Relaxed surfaces of CsAgPd14BS2 (P3)

Miller indices refer to the conventional cell with roughly a = 4.9 Å, c = 16.5 Å. A slab's termination, or an adsorbate's site, needn't be the most stable one. Unless it was free, the lattice is the bulk crystal's, which may come from another functional.

A (0001) slab (2 Ag, 2 B, 2 Cs, 28 Pd and 4 S atoms), relaxed in RPBE with the first 32 atoms held:
38
Lattice="5.0087 0 0 0 8.6752 0 0 0 33.3123" pbc="T T F"
Pd 4.234 1.445 12.036
Pd 1.64 2.944 12.036
Pd 4.143 4.286 12.036
Pd 1.729 5.783 12.036
Pd 4.145 7.281 12.036
Pd 1.639 8.624 12.036
Pd 0.825 1.458 14.322
Pd 3.354 2.894 14.322
Pd 0.829 4.323 14.322
Pd 3.33 5.796 14.322
Pd 0.85 7.231 14.322
Pd 3.333 8.661 14.322
Ag 0 0 16.631
Pd 2.504 1.446 16.62
Pd 0 2.892 16.605
Ag 2.504 4.338 16.631
Pd 0 5.783 16.62
Pd 2.504 7.229 16.605
Pd 1.721 -0.001 18.936
Pd 4.149 1.49 18.936
Pd 1.643 2.848 18.936
Pd 4.225 4.337 18.936
Pd 1.645 5.828 18.936
Pd 4.148 7.186 18.936
B 0 0 20.075
B 2.504 4.338 20.075
Pd 3.337 0.059 21.358
Pd 0.887 1.419 21.358
Pd 3.289 2.86 21.358
Pd 0.832 4.396 21.358
Pd 3.391 5.756 21.358
Pd 0.785 7.198 21.358
Cs 5.007 0.011 8.732
S 2.501 1.467 10.537
S 0.005 5.764 10.564
S 2.5 7.246 22.939
S 0.002 2.874 22.977
Cs 2.505 4.33 24.729

A (0001) slab with H added as an adsorbate (2 Ag, 2 B, 2 Cs, 1 H, 28 Pd and 4 S atoms), relaxed in RPBE with the first 35 atoms held:
39
Lattice="5.0087 0 0 0 8.6752 0 0 0 33.3123" pbc="T T F"
Cs 2.505 4.33 7.333
S 0.002 2.874 9.086
S 2.5 7.246 9.124
Pd 3.337 0.059 10.704
Pd 0.887 1.419 10.704
Pd 3.289 2.86 10.704
Pd 0.832 4.396 10.704
Pd 3.391 5.756 10.704
Pd 0.785 7.198 10.704
B 0 0 11.987
B 2.504 4.338 11.987
Pd 1.721 -0.001 13.126
Pd 4.149 1.49 13.126
Pd 1.643 2.848 13.126
Pd 4.225 4.337 13.126
Pd 1.645 5.828 13.126
Pd 4.148 7.186 13.126
Ag 0 0 15.432
Pd 2.504 1.446 15.443
Ag 2.504 4.338 15.432
Pd 0 5.784 15.443
Pd 0 2.892 15.458
Pd 2.504 7.229 15.458
Pd 0.825 1.458 17.741
Pd 3.354 2.894 17.741
Pd 0.829 4.323 17.741
Pd 3.33 5.796 17.741
Pd 0.85 7.231 17.741
Pd 3.333 8.661 17.741
Pd 4.234 1.445 20.027
Pd 1.64 2.944 20.027
Pd 4.143 4.286 20.027
Pd 1.729 5.783 20.027
Pd 4.145 7.281 20.027
Pd 1.639 8.624 20.027
H 2.507 4.328 20.733
S 2.51 1.425 21.545
S 5.002 5.805 21.532
Cs 0.014 0.014 23.36

A (0001) slab with H added as an adsorbate (2 Ag, 2 B, 2 Cs, 1 H, 28 Pd and 4 S atoms), relaxed in RPBE with the first 35 atoms held:
39
Lattice="5.0087 0 0 0 8.6752 0 0 0 33.3123" pbc="T T F"
Cs 5.007 0.011 7.482
S 2.501 1.467 9.287
S 0.005 5.764 9.314
Pd 4.234 1.445 10.786
Pd 1.64 2.944 10.786
Pd 4.143 4.286 10.786
Pd 1.729 5.783 10.786
Pd 4.145 7.281 10.786
Pd 1.639 8.624 10.786
Pd 0.825 1.458 13.072
Pd 3.354 2.894 13.072
Pd 0.829 4.323 13.072
Pd 3.33 5.796 13.072
Pd 0.85 7.231 13.072
Pd 3.333 8.661 13.072
Ag 0 0 15.381
Pd 2.504 1.446 15.37
Pd 0 2.892 15.355
Ag 2.504 4.338 15.381
Pd 0 5.784 15.37
Pd 2.504 7.229 15.355
Pd 1.721 -0.001 17.686
Pd 4.149 1.49 17.686
Pd 1.643 2.848 17.686
Pd 4.225 4.337 17.686
Pd 1.645 5.828 17.686
Pd 4.148 7.186 17.686
B 0 0 18.825
B 2.504 4.338 18.825
Pd 3.337 0.059 20.108
Pd 0.887 1.419 20.108
Pd 3.289 2.86 20.108
Pd 0.832 4.396 20.108
Pd 3.391 5.756 20.108
Pd 0.785 7.198 20.108
H 2.508 1.439 20.857
S 2.5 7.205 21.703
S 5.007 2.93 21.765
Cs 2.499 4.339 23.52

A (0001) slab with H added as an adsorbate (2 Ag, 2 B, 2 Cs, 1 H, 28 Pd and 4 S atoms), relaxed in RPBE with the first 35 atoms held:
39
Lattice="5.0087 0 0 0 8.6752 0 0 0 33.3123" pbc="T T F"
Cs 5.007 0.011 7.482
S 2.501 1.467 9.287
S 0.005 5.764 9.314
Pd 4.234 1.445 10.786
Pd 1.64 2.944 10.786
Pd 4.143 4.286 10.786
Pd 1.729 5.783 10.786
Pd 4.145 7.281 10.786
Pd 1.639 8.624 10.786
Pd 0.825 1.458 13.072
Pd 3.354 2.894 13.072
Pd 0.829 4.323 13.072
Pd 3.33 5.796 13.072
Pd 0.85 7.231 13.072
Pd 3.333 8.661 13.072
Ag 0 0 15.381
Pd 2.504 1.446 15.37
Pd 0 2.892 15.355
Ag 2.504 4.338 15.381
Pd 0 5.784 15.37
Pd 2.504 7.229 15.355
Pd 1.721 -0.001 17.686
Pd 4.149 1.49 17.686
Pd 1.643 2.848 17.686
Pd 4.225 4.337 17.686
Pd 1.645 5.828 17.686
Pd 4.148 7.186 17.686
B 0 0 18.825
B 2.504 4.338 18.825
Pd 3.337 0.059 20.108
Pd 0.887 1.419 20.108
Pd 3.289 2.86 20.108
Pd 0.832 4.396 20.108
Pd 3.391 5.756 20.108
Pd 0.785 7.198 20.108
S 0.015 2.872 21.719
H 1.522 7.304 22.019
S 2.923 7.295 22.044
Cs 2.529 4.166 23.523
